Relaxed structures from a DFT study of an O vacancy near the interface of amorphous Al2O3 on amorphous In3GaZn2O8

They can include metastable forms and reference structures, such as a clean host or a free molecule. Learned potentials proposed many of the starting structures, and made any amorphous part.

A periodic cell (Al52Ga10In30O157Zn20), relaxed in r2SCAN:
269
Lattice="11 0 0 0 11 0 0 0 26.1985" pbc="T T T"
O 0.288 10.057 0.209
O 7.48 9.421 0.292
In 8.285 3.502 0.427
O 5.455 7.096 0.628
Zn 6.889 0.205 0.801
Zn 3.556 0.442 0.776
In 2.868 4.142 0.844
O 9.229 5.201 1.018
Ga 5.71 5.216 1.104
In 3.434 7.635 1.058
O 1.284 7.754 1.144
In 9.363 9.091 1.089
O 6.011 3.166 1.181
In 0.108 6.01 1.439
Zn 0.181 2.474 1.57
O 9.295 2.275 1.737
O 3.268 9.718 1.744
Zn 1.312 9.76 1.944
O 3.334 2.068 1.951
O 1.081 4.036 2.306
O 9.435 7.5 2.437
O 5.853 0.08 2.463
O 0.901 0.807 2.551
O 8.854 10.53 2.569
Zn 8.48 5.726 2.734
In 5.354 2.095 2.822
O 6.538 5.647 2.772
O 3.868 7.154 3.046
Zn 4.127 5.159 3.379
Ga 10.342 0.133 3.463
Ga 2.364 1.563 3.483
Zn 8.904 2.728 3.545
O 0.562 6.524 3.631
O 0.245 9.466 3.632
In 4.301 9.485 3.569
O 7.192 1.958 3.948
O 9.447 4.512 4.042
Ga 10.199 7.758 4.139
O 4.743 3.535 4.201
O 6.152 8.887 4.185
In 7.283 10.676 4.163
O 3.548 0.372 4.296
In 0.658 4.442 4.337
Zn 2.312 7.111 4.269
O 10.068 1.493 4.62
In 6.46 6.872 4.612
O 2.685 5.289 4.822
O 1.788 2.587 4.899
O 8.563 7.135 5.049
O 2.984 8.695 5.18
Zn 1.216 9.494 5.354
In 6.34 2.871 5.638
O 8.831 10.145 5.603
O 6.875 4.988 5.71
O 10.874 8.113 5.912
O 6.337 0.476 5.978
Zn 4.309 0.512 6.065
In 8.983 4.985 6.092
In 3.154 3.908 6.214
O 0.139 4.839 6.331
O 5.159 6.913 6.273
In 9.185 1.027 6.482
Zn 1.204 1.581 6.521
O 4.531 2.39 6.613
O 8.16 2.938 6.755
In 8.902 8.407 6.886
O 1.243 10.646 6.853
Zn 0.412 6.573 7.071
In 3.902 8.252 7.126
Zn 5.873 5.474 7.34
O 10.647 1.94 7.537
O 4.303 10.293 7.612
O 2.137 2.838 7.737
O 9.392 6.421 7.677
O 1.817 7.758 7.864
O 7.171 8.721 8.011
In 6.44 10.744 7.997
O 4.181 4.721 8.093
Ga 0.956 9.467 8.206
O 8.368 0.533 8.383
In 4.006 2.544 8.709
O 10.198 9.145 8.783
O 5.956 1.702 8.903
In 7.791 2.758 8.858
O 6.846 4.81 8.928
In 0.397 3.012 9.105
Zn 8.654 5.588 9.27
O 4.379 8.033 9.251
O 9.46 3.836 9.702
Zn 2.308 7.494 9.816
O 1.816 9.649 9.84
In 3.953 10.108 9.871
O 3.255 1.076 10.003
In 6.574 8.173 9.953
In 4.845 5.188 10.072
In 9.282 0.062 10.172
O 6.074 10.223 10.192
Ga 10.18 8.04 10.336
O 10.856 1.345 10.401
O 1.853 3.728 10.393
O 8.523 7.194 10.417
O 0.553 6.893 10.607
Zn 1.494 0.427 10.672
O 4.647 3.232 10.723
Zn 5.968 1.598 10.914
O 7.963 1.653 10.87
O 3.221 6.297 11.063
O 6.031 6.486 11.17
O 9.868 9.504 11.512
Ga 3.014 2.732 11.57
In 1.443 5.297 11.846
In 9.25 2.928 11.851
O 3.727 9.529 12.006
Zn 7.893 6.362 12.144
O 2.105 1.28 12.327
In 4.493 7.474 12.303
O 10.85 4 12.422
O 7.959 4.506 12.587
O 5.299 1.231 12.681
O 6.253 8.583 12.654
O 2.907 4.065 12.849
Zn 5.505 10.348 12.792
O 10.011 1.384 13.295
Ga 9.916 8.956 13.295
O 8.697 7.556 13.491
Ga 0.83 1.431 13.602
In 2.451 9.468 13.644
O 0.619 8.373 13.722
O 0.912 5.657 14.018
O 3.396 7.532 14.004
Ga 5.88 2.048 14.198
O 5.675 3.894 14.232
Al 10.955 4.218 14.15
Al 7.524 4.203 14.273
Zn 3.838 4.476 14.374
O 7.692 2.401 14.462
In 7.125 8.505 14.571
O 1.302 10.944 14.58
O 0.923 2.873 14.734
O 6.332 10.449 14.667
O 9.392 9.911 14.814
Al 0.742 7.087 14.942
O 9.435 4.489 15.02
In 9.133 1.066 15.21
O 7.268 5.698 15.339
O 3.055 9.387 15.721
O 5.229 1.57 15.923
O 4.033 5.766 15.897
Al 8.958 5.965 15.943
O 10.197 7.249 15.851
Al 3.628 7.636 15.851
O 5.607 7.68 15.929
O 1.908 6.891 16.22
Al 6.128 0.06 16.285
O 2.993 3.525 16.282
Al 9.751 8.953 16.307
Al 1.808 10.524 16.274
Al 5.755 5.849 16.378
Al 1.212 2.642 16.496
O 8.064 8.458 16.619
O 10.374 2.058 16.686
Al 2.356 5.194 16.687
O 7.812 0.389 16.787
O 2.044 1.145 16.883
O 0.267 9.724 16.937
Al 4.522 2.866 16.955
O 0.626 4.318 17.027
O 5.719 4.179 17.211
Al 9.76 3.582 17.384
O 5.476 9.847 17.389
O 8.869 5.164 17.522
Al 6.517 8.275 17.482
O 8.02 2.887 17.816
O 3.834 7.755 17.859
O 6.596 6.411 17.956
Al 7.244 4.459 18.108
O 2.566 10.265 18.219
Al 7.891 1.233 18.338
Al 4.062 9.411 18.336
O 2.523 5.309 18.443
O 4.187 2.043 18.459
Al 2.52 1.147 18.718
Al 0.807 9.636 18.678
O 1.407 2.588 18.81
Al 2.677 6.971 18.94
Al 1.082 4.384 19.082
O 6.441 0.623 19.16
O 10.172 3.505 19.178
O 1.297 8.014 19.16
O 6.788 8.558 19.242
O 10.118 9.11 19.271
O 9.298 0.899 19.366
O 0.011 5.769 19.442
Al 10.859 1.867 19.541
O 0.759 0.225 19.564
Al 7.177 6.824 19.686
O 7.47 4.757 19.865
Al 10.627 7.455 19.902
Al 5.05 1.575 19.977
Al 9.404 5.051 19.952
O 8.889 6.825 20.029
O 4.492 9.387 20.13
Al 6.338 10.023 20.274
Al 9.434 10.368 20.26
O 3.314 0.915 20.41
O 3.391 6.798 20.542
O 1.803 4.333 20.906
O 5.891 6.41 20.864
O 5.887 2.856 20.983
O 7.925 10.23 21.069
O 0.403 1.928 21.282
Al 6.102 4.657 21.326
Al 4.782 7.791 21.276
O 5.529 0.39 21.381
Al 0.911 0.211 21.476
O 2.039 9.844 21.546
Al 3.757 10.513 21.48
O 9.812 4.648 21.629
Al 2.906 5.519 21.648
O 0.106 7.452 21.619
O 10.366 10.418 21.734
O 6.111 8.8 21.968
Al 1.338 3.118 22.099
O 4.323 4.598 22.221
Al 6.476 1.688 22.328
Al 1.651 8.179 22.381
Al 0.068 5.778 22.523
O 3.58 8.279 22.572
O 8.137 2.31 22.715
Al 7.486 9.594 22.654
O 7.141 4.872 22.84
O 1.843 6.331 22.806
O 2.726 2.438 23.031
Al 8.799 4.143 22.999
O 0.612 4.079 23.347
O 3.937 10.923 23.299
O 0.976 0.44 23.422
Al 10.363 9.986 23.419
Al 4.106 3.426 23.544
O 8.896 8.893 23.469
O 6.945 0.076 23.566
O 5.552 2.406 23.701
O 9.74 5.901 23.743
Al 2.607 0.872 23.885
O 0.671 8.82 23.851
O 4.934 6.418 24.118
Al 4.072 7.89 24.194
Al 8.565 1.566 24.284
Al 6.482 5.735 24.259
Al 9.158 7.376 24.421
Al 5.352 10.784 24.366
O 9.779 0.302 24.554
O 9.339 3.378 24.614
O 7.473 7.093 24.872
O 5.294 9.077 24.857
Al 0.118 3.816 24.997
Al 0.481 0.576 25.343
O 4.006 3.414 25.331
O 2.727 8.059 25.31
O 2.3 0.55 25.549
Al 5.682 2.599 25.594
O 6.568 4.581 25.603
Al 0.926 8.413 25.611
O 7.456 1.78 25.672
O 5.165 0.766 25.846
O 0.378 2.272 25.829
O 10.185 7.767 25.792
Al 6.456 8.168 25.851
O 1.053 4.931 26.013

A periodic cell (Al52Ga10In30O157Zn20, charge +1, net moment 1 μB), relaxed in r2SCAN:
269
Lattice="11 0 0 0 11 0 0 0 26.1985" pbc="T T T"
O 0.695 10.224 0.073
In 8.606 3.448 0.181
O 7.365 9.37 0.343
In 2.201 3.205 0.35
O 5.462 6.958 0.6
Zn 3.543 0.318 0.743
Zn 6.865 0.205 0.814
O 9.428 5.214 0.869
In 3.387 7.565 0.951
Ga 5.996 5.194 1.087
O 1.23 7.761 1.09
O 5.669 3.304 1.172
In 9.167 8.976 1.296
In 0.329 5.87 1.522
O 3.267 9.617 1.708
Zn 10.902 2.21 1.81
O 9.005 2.265 1.774
O 3.223 1.932 1.937
Zn 1.241 9.759 1.943
O 1.03 3.823 2.282
O 5.788 0.065 2.432
O 9.351 7.385 2.546
Zn 8.62 5.549 2.644
O 3.517 6.423 2.627
O 8.828 10.517 2.635
O 0.798 0.665 2.729
In 5.289 2.069 2.793
O 6.682 5.578 2.755
Ga 2.291 1.491 3.527
In 4.353 9.608 3.514
Zn 8.785 2.683 3.617
Zn 4.077 4.938 3.554
O 0.56 6.377 3.621
O 0.222 9.294 3.635
Ga 10.243 10.905 3.795
O 7.09 1.883 3.967
O 6.166 8.796 4.033
O 9.461 4.436 4.059
Zn 2.353 6.971 4.154
Ga 10.215 7.616 4.187
In 7.251 10.633 4.194
O 3.567 0.381 4.321
O 4.707 3.391 4.256
In 0.648 4.294 4.373
O 10.021 1.507 4.649
In 6.557 6.805 4.604
O 2.624 5.218 4.949
O 1.778 2.508 4.966
O 3.087 8.55 4.967
O 8.594 7.081 5.154
Zn 1.32 9.313 5.31
O 8.993 10.141 5.482
In 6.325 2.79 5.696
O 6.886 4.898 5.702
O 10.945 7.995 5.922
O 6.354 0.386 6.01
Zn 4.29 0.47 6.117
In 8.988 4.934 6.135
O 5.178 6.83 6.203
In 3.098 3.87 6.352
O 0.127 4.717 6.374
In 9.197 1.011 6.534
Zn 1.253 1.458 6.588
O 4.515 2.337 6.665
O 8.171 2.89 6.802
O 1.364 10.515 6.771
In 8.991 8.364 6.924
Zn 0.454 6.46 7.105
In 3.938 8.164 7.085
Zn 5.88 5.422 7.332
O 4.31 10.199 7.597
O 10.714 1.709 7.661
O 9.45 6.363 7.718
O 2.13 2.746 7.82
O 1.876 7.687 7.838
O 7.208 8.671 7.956
In 6.444 10.684 8.037
O 4.189 4.684 8.122
Ga 1.008 9.404 8.174
O 8.366 0.471 8.404
O 10.246 9.091 8.741
In 4.021 2.498 8.769
O 5.965 1.656 8.933
In 7.777 2.74 8.902
O 6.855 4.797 8.939
In 0.396 2.957 9.153
O 4.425 7.943 9.218
Zn 8.682 5.553 9.3
O 9.47 3.794 9.725
Zn 2.331 7.439 9.803
O 1.834 9.605 9.821
In 6.6 8.102 9.9
In 3.969 10.032 9.859
O 3.294 1.005 10.026
In 4.855 5.187 10.094
In 9.301 0.068 10.197
O 6.09 10.141 10.178
Ga 10.205 8.02 10.323
O 1.855 3.708 10.429
O 8.546 7.173 10.423
O 10.879 1.327 10.496
O 0.573 6.866 10.601
Zn 1.528 0.393 10.68
O 4.652 3.223 10.752
Zn 5.969 1.588 10.942
O 7.965 1.651 10.896
O 3.237 6.287 11.093
O 6.05 6.477 11.203
O 9.893 9.486 11.498
Ga 3.022 2.733 11.61
In 9.25 2.938 11.884
In 1.446 5.293 11.866
O 3.735 9.527 12
Zn 7.901 6.378 12.167
O 2.123 1.272 12.348
In 4.507 7.481 12.321
O 10.832 4.046 12.466
O 7.983 4.525 12.636
O 5.286 1.24 12.699
O 6.25 8.594 12.696
Zn 5.501 10.356 12.799
O 2.896 4.064 12.881
O 10.005 1.411 13.315
Ga 9.926 8.965 13.288
O 8.712 7.565 13.514
Ga 0.828 1.462 13.599
In 2.447 9.504 13.628
O 0.626 8.388 13.723
O 3.387 7.575 14.01
O 0.945 5.662 14.089
Ga 5.888 2.067 14.199
Al 10.951 4.247 14.195
O 5.678 3.916 14.25
Al 7.517 4.224 14.308
Zn 3.85 4.516 14.372
O 7.695 2.427 14.492
In 7.152 8.56 14.574
O 1.272 10.96 14.567
O 6.361 10.509 14.666
O 0.9 2.883 14.762
O 9.385 9.934 14.804
Al 0.754 7.123 14.957
O 9.452 4.501 15.123
In 9.148 1.097 15.227
O 7.273 5.721 15.369
O 3.064 9.452 15.718
Al 3.636 7.7 15.839
O 5.233 1.618 15.93
O 4.034 5.818 15.884
O 10.211 7.291 15.872
O 5.615 7.733 15.924
Al 8.956 6.025 15.973
O 1.917 6.964 16.246
Al 1.795 10.571 16.247
Al 6.143 0.118 16.277
O 2.981 3.574 16.282
Al 9.755 8.995 16.301
Al 5.749 5.905 16.379
Al 1.204 2.682 16.522
O 8.074 8.489 16.628
O 10.37 2.095 16.739
Al 2.36 5.248 16.654
O 7.822 0.433 16.81
O 2.043 1.182 16.872
Al 4.518 2.922 16.938
O 0.258 9.787 16.935
O 0.614 4.375 17.042
O 5.703 4.239 17.23
Al 9.749 3.655 17.356
O 5.487 9.917 17.384
Al 6.51 8.338 17.468
O 8.871 5.246 17.573
O 8.012 2.956 17.808
O 3.85 7.836 17.831
O 6.586 6.472 17.962
Al 7.237 4.525 18.107
O 2.556 10.325 18.241
Al 7.893 1.304 18.339
Al 4.062 9.49 18.31
O 4.168 2.088 18.436
O 2.517 5.377 18.41
Al 2.51 1.197 18.701
Al 0.796 9.715 18.67
O 1.395 2.64 18.779
Al 2.659 7.051 18.859
Al 1.073 4.451 19.035
O 1.275 8.079 19.121
O 6.439 0.695 19.183
O 10.162 3.584 19.193
O 6.788 8.636 19.23
O 10.111 9.201 19.279
O 9.28 0.989 19.4
Al 10.851 1.942 19.522
O 0.022 5.831 19.509
O 0.743 0.297 19.578
Al 7.181 6.911 19.66
Al 5.021 1.631 19.938
O 7.463 4.812 19.871
Al 9.391 5.132 19.946
Al 10.62 7.54 19.87
O 8.888 6.904 20.004
O 4.502 9.486 20.113
Al 6.347 10.1 20.259
Al 9.445 10.456 20.28
O 3.317 0.979 20.411
O 3.425 6.889 20.441
O 1.841 4.388 20.818
O 5.91 6.5 20.846
O 5.847 2.947 20.92
O 7.928 10.287 21.078
Al 4.781 7.873 21.201
O 0.397 2.021 21.285
Al 6.078 4.755 21.263
O 5.526 0.468 21.423
Al 0.909 0.306 21.482
Al 2.932 5.596 21.515
Al 3.755 10.571 21.485
O 0.092 7.579 21.585
O 2.037 9.937 21.557
O 9.708 4.806 21.704
O 10.368 10.524 21.767
O 6.096 8.856 21.94
Al 1.368 3.223 22.048
O 4.335 4.701 22.149
Al 6.345 1.845 22.256
Al 1.667 8.272 22.348
Al 0.131 5.92 22.408
O 3.613 8.35 22.528
Al 7.501 9.551 22.611
O 8.064 2.168 22.741
O 1.908 6.445 22.665
Al 8.684 3.895 22.83
O 7.129 4.814 22.783
O 2.769 2.556 22.951
O 0.698 4.263 23.237
O 3.921 10.972 23.336
O 8.921 8.886 23.398
Al 10.382 9.995 23.424
O 1.018 0.544 23.484
Al 4.096 3.589 23.52
O 5.518 2.504 23.69
O 6.968 10.936 23.693
O 0.7 8.868 23.821
Al 2.652 1.042 23.852
O 10.283 6.217 23.993
O 5.022 6.404 24.101
Al 4.068 7.832 24.127
Al 8.251 1.127 24.227
Al 6.565 5.689 24.237
Al 5.312 10.723 24.405
O 9.371 3.766 24.452
Al 9.233 7.51 24.491
O 9.755 0.283 24.555
Al 10.909 4.662 24.737
O 7.553 7.059 24.857
O 5.255 9.018 24.863
O 2.721 8.024 25.235
Al 0.475 0.736 25.316
O 3.965 3.568 25.303
O 2.389 1.156 25.563
O 7.428 1.806 25.646
Al 5.641 2.694 25.602
O 6.695 4.516 25.58
Al 0.937 8.54 25.603
O 5.153 0.778 25.835
Al 6.427 8.089 25.825
O 10.107 8.162 25.84
O 0.185 2.324 26.049
O 1.142 4.975 25.952

A periodic cell (Al52Ga10In30O157Zn20, charge +1, net moment 1 μB), relaxed in r2SCAN:
269
Lattice="11 0 0 0 11 0 0 0 26.1985" pbc="T T T"
O 0.694 10.218 0.076
In 8.612 3.437 0.182
O 7.366 9.364 0.345
In 2.2 3.203 0.352
O 5.464 6.95 0.596
Zn 3.543 0.315 0.745
Zn 6.863 0.198 0.816
O 9.42 5.205 0.873
In 3.389 7.562 0.957
Ga 6.003 5.189 1.086
O 1.233 7.755 1.094
O 5.671 3.3 1.173
In 9.168 8.97 1.296
In 0.319 5.871 1.523
O 3.267 9.615 1.71
Zn 10.903 2.205 1.814
O 9.007 2.255 1.776
O 3.222 1.929 1.938
Zn 1.242 9.755 1.946
O 1.029 3.822 2.282
O 5.788 0.062 2.435
O 9.365 7.374 2.541
Zn 8.618 5.543 2.649
O 8.828 10.508 2.639
O 0.8 0.66 2.732
O 3.551 6.457 2.657
In 5.288 2.066 2.795
O 6.682 5.575 2.757
Ga 2.292 1.486 3.529
In 4.352 9.601 3.517
Zn 8.786 2.678 3.619
Zn 4.092 4.95 3.563
O 0.567 6.375 3.623
O 0.224 9.29 3.639
Ga 10.243 10.9 3.797
O 7.09 1.88 3.968
O 6.167 8.794 4.037
O 9.463 4.431 4.061
Zn 2.354 6.972 4.167
Ga 10.219 7.611 4.188
In 7.251 10.631 4.196
O 3.571 0.379 4.322
O 4.709 3.392 4.256
In 0.652 4.293 4.374
O 10.021 1.502 4.65
In 6.557 6.804 4.606
O 1.779 2.505 4.967
O 2.627 5.215 4.95
O 3.087 8.554 4.979
O 8.596 7.079 5.151
Zn 1.318 9.313 5.316
O 8.994 10.138 5.484
In 6.325 2.79 5.696
O 6.888 4.897 5.703
O 10.946 7.992 5.924
O 6.356 0.384 6.013
Zn 4.293 0.467 6.119
In 8.99 4.929 6.136
O 5.178 6.828 6.206
In 3.098 3.866 6.354
O 0.13 4.716 6.374
In 9.196 1.008 6.536
Zn 1.251 1.457 6.589
O 4.516 2.335 6.666
O 8.17 2.888 6.803
O 1.359 10.515 6.777
In 8.991 8.361 6.924
Zn 0.455 6.457 7.108
In 3.939 8.162 7.089
Zn 5.881 5.419 7.334
O 4.311 10.198 7.601
O 10.71 1.719 7.657
O 9.449 6.359 7.718
O 2.132 2.742 7.822
O 1.876 7.684 7.841
O 7.208 8.667 7.956
In 6.446 10.682 8.04
O 4.189 4.68 8.123
Ga 1.008 9.401 8.179
O 8.368 0.469 8.407
O 10.246 9.087 8.744
In 4.023 2.494 8.77
O 5.967 1.653 8.936
In 7.779 2.737 8.903
O 6.856 4.794 8.941
In 0.397 2.954 9.155
O 4.426 7.941 9.221
Zn 8.682 5.55 9.301
O 9.47 3.792 9.729
Zn 2.332 7.436 9.806
O 1.836 9.601 9.824
In 6.601 8.098 9.902
In 3.971 10.03 9.863
O 3.296 1.003 10.031
In 4.855 5.184 10.096
In 9.299 0.064 10.202
O 6.092 10.137 10.18
Ga 10.206 8.016 10.326
O 1.855 3.704 10.431
O 8.547 7.169 10.425
O 10.88 1.322 10.493
O 0.574 6.862 10.604
Zn 1.529 0.389 10.682
O 4.653 3.22 10.754
Zn 5.97 1.588 10.945
O 7.965 1.649 10.899
O 3.238 6.283 11.096
O 6.051 6.474 11.204
O 9.893 9.482 11.501
Ga 3.023 2.728 11.611
In 9.25 2.936 11.888
In 1.448 5.29 11.869
O 3.737 9.523 12.002
Zn 7.902 6.375 12.169
In 4.509 7.478 12.323
O 2.123 1.268 12.35
O 10.832 4.044 12.469
O 7.983 4.522 12.638
O 5.287 1.236 12.701
O 6.252 8.591 12.697
Zn 5.503 10.352 12.801
O 2.897 4.059 12.883
O 10.006 1.408 13.316
Ga 9.927 8.96 13.29
O 8.713 7.561 13.517
Ga 0.829 1.458 13.601
In 2.448 9.499 13.629
O 0.627 8.383 13.724
O 3.389 7.57 14.012
O 0.948 5.657 14.092
Ga 5.889 2.064 14.201
Al 10.953 4.242 14.198
O 5.679 3.913 14.252
Al 7.518 4.221 14.311
Zn 3.851 4.513 14.373
O 7.696 2.424 14.494
In 7.153 8.556 14.576
O 1.273 10.955 14.569
O 6.362 10.505 14.668
O 0.901 2.879 14.764
O 9.386 9.93 14.806
Al 0.755 7.119 14.96
O 9.453 4.497 15.126
In 9.149 1.093 15.229
O 7.274 5.717 15.372
O 3.066 9.448 15.719
Al 3.638 7.696 15.841
O 5.234 1.614 15.932
O 4.035 5.814 15.886
O 10.213 7.287 15.874
O 5.616 7.728 15.926
Al 8.957 6.021 15.975
O 1.919 6.96 16.248
Al 1.797 10.567 16.248
Al 6.144 0.114 16.279
O 2.982 3.569 16.284
Al 9.757 8.991 16.303
Al 5.75 5.901 16.381
Al 1.205 2.678 16.525
O 8.075 8.484 16.63
O 10.37 2.091 16.741
Al 2.361 5.245 16.656
O 7.823 0.429 16.811
O 2.044 1.177 16.874
Al 4.518 2.918 16.94
O 0.259 9.783 16.936
O 0.615 4.372 17.043
O 5.703 4.235 17.232
Al 9.75 3.651 17.358
O 5.488 9.913 17.386
Al 6.512 8.334 17.47
O 8.872 5.242 17.575
O 8.013 2.952 17.81
O 3.852 7.832 17.833
O 6.587 6.468 17.964
Al 7.238 4.521 18.109
O 2.558 10.32 18.242
Al 7.893 1.299 18.34
Al 4.064 9.486 18.313
O 4.169 2.083 18.438
O 2.518 5.372 18.412
Al 2.511 1.192 18.702
Al 0.798 9.71 18.67
O 1.397 2.636 18.779
Al 2.661 7.046 18.861
Al 1.075 4.447 19.036
O 1.277 8.074 19.123
O 6.44 0.69 19.185
O 10.163 3.58 19.194
O 6.789 8.632 19.233
O 10.113 9.197 19.28
O 9.282 0.984 19.401
Al 10.852 1.938 19.522
O 0.023 5.827 19.509
O 0.746 0.293 19.578
Al 7.183 6.906 19.662
Al 5.022 1.626 19.939
O 7.465 4.807 19.873
Al 9.392 5.127 19.947
Al 10.621 7.536 19.872
O 8.889 6.899 20.007
O 4.503 9.481 20.116
Al 6.348 10.095 20.262
Al 9.445 10.451 20.281
O 3.318 0.974 20.413
O 3.426 6.885 20.444
O 1.842 4.383 20.82
O 5.911 6.495 20.848
O 5.848 2.942 20.921
O 7.929 10.283 21.081
Al 4.782 7.868 21.204
O 0.399 2.016 21.286
Al 6.079 4.75 21.264
O 5.526 0.464 21.425
Al 0.911 0.301 21.479
Al 2.933 5.591 21.517
Al 3.757 10.566 21.487
O 0.094 7.575 21.586
O 2.039 9.932 21.558
O 9.71 4.8 21.705
O 10.37 10.519 21.767
O 6.098 8.852 21.941
Al 1.369 3.218 22.048
O 4.335 4.695 22.151
Al 6.346 1.841 22.258
Al 1.669 8.267 22.349
Al 0.133 5.915 22.409
O 3.614 8.346 22.53
Al 7.503 9.546 22.613
O 8.065 2.163 22.742
O 1.91 6.44 22.666
Al 8.685 3.889 22.831
O 7.131 4.809 22.783
O 2.768 2.55 22.952
O 0.7 4.258 23.239
O 3.921 10.968 23.338
O 8.925 8.884 23.4
Al 10.388 9.995 23.425
O 1.017 0.536 23.486
Al 4.095 3.583 23.522
O 5.518 2.499 23.692
O 6.968 10.931 23.695
O 0.702 8.863 23.823
Al 2.65 1.036 23.854
O 10.284 6.213 23.992
O 5.025 6.4 24.099
Al 4.07 7.827 24.13
Al 8.251 1.122 24.228
Al 6.567 5.684 24.237
Al 5.312 10.719 24.406
O 9.373 3.761 24.452
Al 9.236 7.506 24.491
O 9.756 0.279 24.558
Al 10.909 4.659 24.737
O 7.556 7.055 24.855
O 5.256 9.013 24.865
O 2.724 8.018 25.24
Al 0.474 0.732 25.32
O 3.964 3.564 25.305
O 2.387 1.152 25.565
O 7.428 1.8 25.647
Al 5.642 2.691 25.603
O 6.696 4.51 25.579
Al 0.939 8.534 25.605
O 5.153 0.773 25.836
Al 6.429 8.083 25.825
O 10.11 8.153 25.843
O 1.138 4.973 25.955
O 0.184 2.32 26.053
